Relaxed crystal structures

Ca2MnN2 (C2/m), relaxed in r2SCAN:
{"group": "C2/m", "cell": {"a": 10.866, "b": 4.992, "c": 6.555, "beta": 118.79}, "sites": [["Ca", "4i", 0.0263, 0, 0.2628], ["Ca", "4i", 0.3229, 0, 0.8875], ["Mn", "4i", 0.3697, 0, 0.3725], ["N", "4i", 0.1918, 0, 0.1323], ["N", "4i", 0.4871, 0, 0.7049]]}

Ca3MnN3 (P63/m), relaxed in HSE06:
{"group": "P6_3/m", "cell": {"a": 7.176, "c": 4.994}, "sites": [["Ca", "6h", 0.3658, 0.2722, 0.25], ["Mn", "2c", "1/3", "2/3", 0.25], ["N", "6h", 0.5993, 0.7118, 0.25]]}

MnN (R-3c), relaxed in r2SCAN:
{"group": "R-3c", "cell": {"a": 7.502, "c": 9.673}, "sites": [["Mn", "18e", 0.2616, 0, 0.25], ["N", "18e", 0.7522, 0, 0.25]]}

Ca5Mn2N6 (Pm), relaxed in r2SCAN:
{"group": "Pm", "cell": {"a": 6.966, "b": 4.941, "c": 7.352, "beta": 120.44}, "sites": [["Ca", "1a", 0.7282, 0, 0.0947], ["Ca", "1a", 0.9257, 0, 0.6156], ["Ca", "1b", 0.6808, 0.5, 0.7395], ["Ca", "1b", 0.3068, 0.5, 0.9161], ["Ca", "1b", 0.1399, 0.5, 0.3592], ["Mn", "1a", 0.3716, 0, 0.6471], ["Mn", "1b", 0.7032, 0.5, 0.341], ["N", "1a", 0.657, 0, 0.7414], ["N", "1a", 0.3239, 0, 0.8532], ["N", "1a", 0.1408, 0, 0.4103], ["N", "1b", 0.4508, 0.5, 0.2987], ["N", "1b", 0.7457, 0.5, 0.1234], ["N", "1b", 0.9277, 0.5, 0.5997]]}

Ca3MnN3 (R-3c), relaxed in r2SCAN:
{"group": "R-3c", "cell": {"a": 7.129, "c": 15.142}, "sites": [["Ca", "18e", 0.5939, 0, 0.25], ["Mn", "6a", 0, 0, 0.25], ["N", "18e", 0.2428, 0, 0.25]]}

Ca3MnN3 (C2/m), relaxed in r2SCAN:
{"group": "C2/m", "cell": {"a": 7.122, "b": 11.067, "c": 6.789, "beta": 105.57}, "sites": [["Ca", "4i", 0.1114, 0, 0.2998], ["Ca", "8j", 0.2079, 0.3181, 0.1742], ["Mn", "4i", 0.4944, 0, 0.6813], ["N", "4i", 0.2316, 0, 0.6536], ["N", "8j", 0.1176, 0.3688, 0.792]]}
